Relaxed point defects in Cs2GeSe2Te (C2/m)

Each is one defect in a periodic cell, named by the atoms that it adds and removes. Nearby atoms may have rearranged, and its site needn't be the most stable one. Unless it was free, the lattice is the bulk crystal's, which may come from another functional.

Cs in place of one Se atom (Cs17Ge8Se15Te8, charge +1), relaxed in r2SCAN+rVV10:
48
Lattice="-5.3415 -7.5927 8.7808 5.3415 -7.5927 -8.7808 14.0268 0 0.0812" pbc="T T T"
Cs 15.544 -7.363 -7.544
Ge 6.102 -7.438 -6.896
Se 8.445 -7.443 -6.831
Cs 11.727 -7.498 -5.451
Cs 3.675 -8.834 -4.792
Se 7.387 -11.037 -3.743
Se 7.721 -3.784 -3.553
Se 14.799 -7.475 -3.484
Cs 8.023 -7.418 -3.306
Cs 14.826 -3.696 -3.273
Cs 14.662 -11.497 -3.236
Se 3.913 -11.115 -1.982
Se 4.126 -3.891 -1.969
Se 11.207 -7.634 -1.925
Ge 6.22 -11.163 -1.756
Cs 10.499 -11.405 -1.743
Ge 6.411 -3.785 -1.658
Ge 13.482 -7.61 -1.581
Cs 10.734 -3.777 -1.502
Cs 3.627 -7.401 -1.129
Te 6.893 -13.183 -0.157
Te 13.933 -13.22 -0.002
Te 0.173 -9.598 -0.042
Te 7.05 -9.312 -0.045
Te 6.965 -1.773 0.023
Te 0.126 -5.702 0.061
Te 7.254 -5.639 0.079
Te -0.048 -1.923 0.119
Cs 3.435 -11.36 1.577
Ge 7.716 -11.32 1.616
Cs 10.469 -7.699 1.609
Cs 3.397 -3.589 1.601
Ge 0.772 -7.73 1.729
Ge 7.786 -3.635 1.746
Se 10.009 -11.377 1.881
Se 10.083 -3.475 2.072
Se 3.022 -7.526 2.185
Cs -0.708 -11.569 3.266
Cs 6.372 -7.548 3.31
Cs -0.897 -4.717 3.436
Se 6.441 -11.342 3.524
Se -0.587 -8.059 3.587
Se 6.404 -3.706 3.582
Se 9.37 -7.626 5.309
Cs 2.44 -7.681 5.549
Se 5.737 -7.648 6.719
Ge 8.013 -7.637 7.207
Cs -1.786 -7.629 7.28

Cs in place of one Se atom (Cs17Ge8Se15Te8, charge +3), relaxed in r2SCAN+rVV10:
48
Lattice="-5.3415 -7.5927 8.7808 5.3415 -7.5927 -8.7808 14.0268 0 0.0812" pbc="T T T"
Ge 6.472 -7.627 -7.779
Cs 15.383 -7.439 -7.305
Se 8.358 -7.555 -6.629
Cs 11.81 -7.55 -5.421
Cs 4.242 -8.581 -4.683
Se 7.282 -10.808 -3.761
Se 14.954 -7.604 -3.498
Se 7.586 -3.828 -3.525
Cs 14.801 -3.834 -3.323
Cs 14.699 -11.43 -3.231
Cs 8.161 -7.339 -3.086
Se 3.869 -11.066 -1.992
Se 11.318 -7.637 -1.971
Se 4.024 -3.832 -1.877
Cs 10.334 -11.329 -1.794
Ge 6.169 -11.098 -1.747
Ge 13.587 -7.658 -1.626
Ge 6.315 -3.793 -1.596
Cs 10.601 -3.862 -1.535
Cs 3.626 -7.371 -1.052
Te 6.896 -13.163 -0.219
Te 0.152 -9.627 -0.013
Te 7.005 -9.305 0.022
Te 0.158 -5.73 0.021
Te 7.134 -5.647 0.148
Te 6.94 -1.792 0.07
Te 13.923 -13.237 0.17
Te -0.051 -2.098 0.193
Cs 10.451 -7.709 1.53
Cs 3.473 -11.274 1.602
Ge 7.708 -11.347 1.607
Ge 0.745 -7.731 1.746
Cs 3.476 -3.828 1.71
Se 10.006 -11.411 1.839
Ge 7.779 -3.661 1.786
Se 10.08 -3.528 2.057
Se 2.985 -7.578 2.228
Cs -0.822 -11.422 3.393
Cs 6.342 -7.586 3.409
Cs -0.957 -4.63 3.407
Se 6.45 -11.417 3.529
Se -0.653 -7.968 3.579
Se 6.443 -3.729 3.657
Se 9.36 -7.67 5.499
Cs 2.394 -7.763 5.551
Se 5.617 -7.662 6.898
Cs -1.501 -7.644 7.115
Ge 7.858 -7.669 7.204

Cs in place of one Se atom (Cs17Ge8Se15Te8, charge +2, atomic moments summing to 0.6 μB), relaxed in r2SCAN+rVV10:
48
Lattice="-5.3415 -7.5927 8.7808 5.3415 -7.5927 -8.7808 14.0268 0 0.0812" pbc="T T T"
Cs 15.459 -7.434 -7.411
Ge 6.181 -7.534 -7.301
Se 8.388 -7.514 -6.698
Cs 11.793 -7.528 -5.432
Cs 4.059 -8.703 -4.64
Se 7.285 -10.862 -3.745
Se 14.926 -7.555 -3.499
Se 7.636 -3.813 -3.517
Cs 14.688 -11.439 -3.259
Cs 14.815 -3.778 -3.327
Cs 8.157 -7.364 -3.134
Se 3.862 -11.12 -1.948
Se 11.328 -7.631 -1.947
Se 4.056 -3.868 -1.928
Cs 10.395 -11.383 -1.773
Ge 6.166 -11.128 -1.737
Ge 13.6 -7.637 -1.599
Ge 6.339 -3.794 -1.609
Cs 10.676 -3.816 -1.528
Cs 3.641 -7.388 -1.042
Te 6.885 -13.182 -0.194
Te 13.95 -13.211 0.011
Te 0.199 -9.619 -0.02
Te 7.016 -9.312 0.004
Te 0.189 -5.719 0.055
Te 7.163 -5.656 0.133
Te -0.026 -2.023 0.087
Te 6.916 -1.779 0.061
Cs 3.448 -11.343 1.616
Ge 7.7 -11.346 1.611
Cs 10.464 -7.718 1.553
Cs 3.444 -3.74 1.678
Ge 0.779 -7.74 1.757
Ge 7.763 -3.651 1.767
Se 9.996 -11.409 1.851
Se 10.064 -3.511 2.047
Se 3.021 -7.59 2.249
Cs -0.768 -11.494 3.313
Cs 6.363 -7.573 3.374
Cs -0.97 -4.678 3.413
Se 6.44 -11.396 3.533
Se -0.617 -8.017 3.589
Se 6.422 -3.711 3.635
Se 9.37 -7.646 5.367
Cs 2.396 -7.742 5.59
Se 5.689 -7.659 6.814
Ge 7.957 -7.661 7.189
Cs -1.719 -7.656 7.294

Cs in place of one Te atom (Cs17Ge8Se16Te7, charge +1), loosely relaxed in r2SCAN+rVV10:
48
Lattice="-5.3415 -7.5927 8.7808 5.3415 -7.5927 -8.7808 14.0268 0 0.0812" pbc="T T T"
Cs 15.785 -7.666 -7.08
Se 7.893 -7.252 -6.772
Ge 5.479 -7.214 -6.73
Cs 11.38 -7.498 -5.422
Se 4.549 -8.118 -4.787
Cs 14.95 -10.793 -3.564
Se 7.526 -11.534 -3.507
Se 14.515 -7.341 -3.5
Se 7.655 -3.849 -3.53
Cs 7.696 -7.684 -3.306
Cs 14.971 -3.816 -3.291
Se 10.965 -7.577 -1.886
Se 4.075 -3.886 -1.887
Se 3.944 -11.602 -1.829
Ge 6.249 -11.502 -1.588
Cs 10.514 -11.224 -1.632
Ge 13.243 -7.531 -1.593
Cs 10.667 -3.864 -1.601
Ge 6.366 -3.845 -1.624
Cs 3.502 -7.59 -1.471
Cs 0.901 -13.016 -0.655
Te 14.02 -9.561 0.028
Te 6.963 -9.489 0.016
Te 7.04 -5.799 0.044
Te 7.055 -1.871 0.049
Te 14.057 -1.812 -0.024
Te 7.061 -13.381 0.119
Te 13.959 -5.657 0.153
Cs 10.411 -7.629 1.621
Ge 7.802 -11.373 1.727
Ge 0.65 -7.629 1.719
Cs 3.381 -3.762 1.688
Ge 7.746 -3.833 1.698
Cs 3.616 -11.196 1.802
Se 10.098 -11.401 1.934
Se 10.044 -3.856 1.892
Se 2.93 -7.546 2.041
Cs 6.233 -7.479 3.308
Cs -0.717 -11.471 3.382
Cs -0.8 -4.033 3.391
Se -0.663 -7.771 3.605
Se 6.466 -3.751 3.621
Se 6.572 -11.26 3.682
Se 9.38 -7.573 5.194
Cs 2.422 -7.663 5.523
Ge 7.869 -8.177 6.777
Se 5.773 -7.345 6.89
Cs -1.548 -7.886 7.313

Cs in place of one Te atom (Cs17Ge8Se16Te7, charge +3), relaxed in r2SCAN+rVV10:
48
Lattice="-5.3415 -7.5927 8.7808 5.3415 -7.5927 -8.7808 14.0268 0 0.0812" pbc="T T T"
Cs 15.407 -7.837 -7.017
Se 8.234 -7.364 -6.991
Ge 6.111 -8.001 -6.884
Cs 11.558 -7.519 -5.413
Se 4.572 -7.419 -5.376
Se 7.415 -11.281 -3.631
Se 14.662 -7.625 -3.52
Se 7.655 -3.757 -3.52
Cs 14.995 -4.015 -3.384
Cs 14.769 -11.255 -3.283
Cs 7.714 -7.476 -3.295
Se 11.033 -7.508 -1.939
Se 4.049 -3.837 -1.877
Se 3.927 -11.435 -1.813
Cs 10.326 -11.058 -1.802
Ge 13.312 -7.549 -1.661
Ge 6.227 -11.37 -1.648
Ge 6.34 -3.813 -1.619
Cs 3.604 -7.621 -1.506
Cs 10.576 -3.884 -1.515
Te 7.075 -13.323 -0.006
Te 0.028 -9.437 0.008
Te 7.071 -9.441 0.007
Te 0.041 -5.637 -0.043
Te 0.009 -2.084 0.024
Te 7.011 -5.773 0.052
Te 7.012 -1.866 0.064
Cs 13.128 -12.89 0.324
Ge 7.871 -11.394 1.646
Cs 10.434 -7.648 1.571
Cs 3.462 -3.898 1.647
Ge 0.726 -7.504 1.728
Ge 7.683 -3.834 1.744
Se 10.19 -11.501 1.839
Cs 3.633 -11.177 1.763
Se 3.001 -7.569 2.012
Se 9.968 -3.915 2.036
Cs 6.286 -7.538 3.344
Cs -0.944 -3.89 3.412
Cs -0.699 -10.999 3.549
Se 6.658 -11.316 3.61
Se -0.636 -7.455 3.583
Se 6.389 -3.784 3.654
Se 9.457 -7.552 5.404
Cs 2.461 -7.534 5.469
Ge 7.937 -8.12 6.913
Se 5.786 -7.52 7.023
Cs -1.421 -7.669 7.133

Cs in place of one Te atom (Cs17Ge8Se16Te7, charge -1), loosely relaxed in r2SCAN+rVV10:
48
Lattice="-5.3415 -7.5927 8.7808 5.3415 -7.5927 -8.7808 14.0268 0 0.0812" pbc="T T T"
Cs 15.922 -7.688 -7.239
Ge 5.662 -7.348 -6.864
Se 8.147 -7.353 -6.733
Cs 11.483 -7.512 -5.433
Se 4.624 -8.029 -4.796
Se 7.654 -11.491 -3.53
Cs 14.814 -10.994 -3.543
Se 14.57 -7.339 -3.51
Se 7.626 -3.888 -3.529
Cs 7.753 -7.7 -3.312
Cs 14.831 -3.34 -3.22
Se 4.082 -11.48 -1.886
Se 11.002 -7.829 -1.892
Se 4.002 -3.951 -1.947
Ge 6.295 -3.875 -1.65
Cs 10.658 -11.728 -1.611
Ge 6.373 -11.443 -1.618
Ge 13.275 -7.603 -1.626
Cs 10.734 -3.904 -1.619
Cs 3.497 -7.616 -1.508
Cs 1.361 -12.938 -0.481
Te 0.058 -9.605 -0.049
Te 6.969 -5.804 0.046
Te 6.921 -1.875 0.003
Te 7.102 -13.373 0.075
Te 7.032 -9.47 0.059
Te 13.91 -5.694 0.106
Te 13.975 -1.782 0.135
Cs 3.244 -3.535 1.628
Ge 7.837 -11.404 1.717
Ge 0.649 -7.64 1.689
Cs 10.358 -7.585 1.683
Ge 7.649 -3.809 1.673
Cs 3.668 -11.116 1.854
Se 9.95 -3.801 1.871
Se 10.126 -11.381 1.968
Se 2.926 -7.46 2.025
Cs -0.768 -3.902 3.324
Cs -0.733 -11.806 3.351
Cs 6.339 -7.513 3.406
Se -0.71 -7.828 3.541
Se 6.342 -3.711 3.573
Se 6.582 -11.35 3.654
Se 9.214 -7.223 5.428
Cs 2.275 -7.658 5.497
Se 5.43 -7.987 6.643
Cs -1.695 -7.981 7.174
Ge 7.604 -7.268 7.328

Cs in place of one Te atom (Cs17Ge8Se16Te7, charge +2, atomic moments summing to 0.6 μB), relaxed in r2SCAN+rVV10:
48
Lattice="-5.3415 -7.5927 8.7808 5.3415 -7.5927 -8.7808 14.0268 0 0.0812" pbc="T T T"
Cs 15.523 -7.83 -7.061
Se 8.207 -7.21 -6.902
Ge 6.172 -8.16 -6.664
Cs 11.562 -7.515 -5.411
Se 4.593 -7.359 -5.249
Se 7.432 -11.243 -3.622
Se 14.652 -7.647 -3.516
Se 7.683 -3.717 -3.512
Cs 14.99 -3.993 -3.357
Cs 14.737 -11.271 -3.301
Cs 7.761 -7.429 -3.248
Se 11.031 -7.534 -1.915
Se 4.064 -3.819 -1.899
Se 3.925 -11.418 -1.834
Cs 10.373 -11.119 -1.758
Ge 6.226 -11.349 -1.65
Ge 13.314 -7.588 -1.643
Ge 6.353 -3.779 -1.626
Cs 3.609 -7.617 -1.544
Cs 10.623 -3.846 -1.501
Te 7.04 -13.309 -0.008
Te 7.08 -9.432 0.017
Te 0.031 -5.675 -0.045
Te 7.003 -5.743 0.049
Te 14.018 -9.52 0.092
Te 0.002 -1.959 0.07
Te 6.998 -1.831 0.065
Cs 13.416 -13.127 0.224
Ge 7.884 -11.398 1.649
Cs 10.422 -7.666 1.622
Cs 3.403 -3.855 1.619
Ge 0.712 -7.551 1.703
Ge 7.661 -3.8 1.742
Se 10.196 -11.536 1.85
Cs 3.643 -11.154 1.75
Se 2.993 -7.569 1.98
Se 9.946 -3.901 2.033
Cs 6.25 -7.489 3.322
Cs -0.937 -3.904 3.385
Cs -0.68 -11.086 3.498
Se 6.663 -11.297 3.611
Se -0.63 -7.505 3.575
Se 6.347 -3.747 3.636
Se 9.396 -7.441 5.357
Cs 2.448 -7.519 5.472
Ge 7.813 -8.361 6.694
Se 5.755 -7.397 6.967
Cs -1.569 -7.684 7.182

Ge in place of one Se atom (Cs16Ge9Se15Te8, charge -2), loosely relaxed in r2SCAN+rVV10:
48
Lattice="-5.3415 -7.5927 8.7808 5.3415 -7.5927 -8.7808 14.0268 0 0.0812" pbc="T T T"
Cs 15.769 -7.614 -7.208
Ge 6.112 -7.572 -6.946
Ge 8.447 -7.563 -6.78
Cs 11.669 -7.614 -5.37
Se 4.561 -7.593 -5.181
Se 7.635 -11.375 -3.54
Se 7.642 -3.765 -3.54
Se 14.665 -7.602 -3.44
Cs 14.799 -11.403 -3.264
Cs 7.687 -7.551 -3.345
Cs 14.79 -3.795 -3.252
Se 4.022 -11.395 -1.936
Se 11.013 -7.602 -1.892
Se 4.031 -3.801 -1.943
Ge 6.323 -11.4 -1.625
Cs 3.628 -7.59 -1.574
Ge 6.333 -3.784 -1.624
Cs 10.614 -11.39 -1.532
Ge 13.314 -7.61 -1.546
Cs 10.624 -3.796 -1.541
Te 13.943 -13.217 0.014
Te 7.043 -9.396 0.016
Te 7.04 -5.798 0.024
Te 13.89 -1.986 0.024
Te 7.023 -1.793 0.046
Te 7.016 -13.387 0.063
Te 13.991 -9.632 0.115
Te 13.981 -5.583 0.096
Cs 3.415 -11.305 1.607
Cs 3.408 -3.853 1.592
Ge 7.716 -11.383 1.706
Ge 0.661 -7.598 1.67
Cs 10.443 -7.595 1.67
Ge 7.711 -3.803 1.705
Se 10.016 -11.39 2.02
Se 2.979 -7.586 1.975
Se 10.012 -3.805 2.017
Cs -0.733 -11.48 3.333
Cs -0.734 -3.729 3.332
Cs 6.26 -7.6 3.362
Se 6.399 -11.38 3.618
Se -0.624 -7.595 3.623
Se 6.401 -3.823 3.624
Se 9.284 -7.607 5.255
Cs 2.437 -7.576 5.465
Se 5.662 -7.579 6.815
Cs -1.743 -7.603 7.141
Ge 7.964 -7.606 7.176

Ge in place of one Cs atom (Cs15Ge9Se16Te8, charge +1), loosely relaxed in r2SCAN+rVV10:
48
Lattice="-5.3415 -7.5927 8.7808 5.3415 -7.5927 -8.7808 14.0268 0 0.0812" pbc="T T T"
Cs 15.692 -7.412 -7.186
Ge 6.015 -7.637 -7.074
Se 8.292 -7.626 -6.765
Se 4.641 -7.611 -5.219
Se 11.946 -10.826 -4.978
Ge 12.302 -8.301 -4.887
Se 14.623 -7.953 -3.712
Se 7.661 -11.335 -3.533
Se 7.595 -3.761 -3.375
Cs 7.712 -7.508 -3.302
Cs 14.852 -3.727 -3.312
Cs 14.963 -11.653 -3.232
Se 11.207 -7.952 -2.608
Se 4.075 -11.37 -1.936
Se 3.986 -3.812 -1.824
Ge 13.386 -7.803 -1.716
Ge 6.363 -11.353 -1.623
Cs 3.609 -7.629 -1.636
Cs 10.635 -3.645 -1.573
Cs 10.567 -11.548 -1.487
Ge 6.263 -3.705 -1.496
Te 13.815 -5.746 -0.191
Te 13.962 -9.648 0.026
Te 7.012 -9.348 0.024
Te 6.989 -13.258 0.117
Te 13.976 -13.302 0.085
Te 13.992 -1.994 0.069
Te 6.878 -1.667 0.13
Te 6.942 -5.596 0.337
Cs 10.335 -7.521 1.473
Cs 3.503 -11.55 1.649
Ge 0.585 -7.597 1.59
Ge 7.793 -3.54 1.736
Ge 7.728 -11.296 1.758
Cs 3.521 -3.666 1.753
Se 2.856 -7.503 1.864
Se 10.025 -11.219 2
Se 10.066 -3.592 2.008
Cs -0.703 -3.761 3.323
Cs -0.735 -11.415 3.405
Cs 6.108 -7.76 3.399
Se -0.765 -7.557 3.443
Se 6.45 -11.358 3.668
Se 9.214 -7.645 5.243
Cs 2.29 -7.528 5.455
Se 5.632 -7.589 6.862
Cs -1.828 -7.604 7.247
Ge 7.923 -7.641 7.161
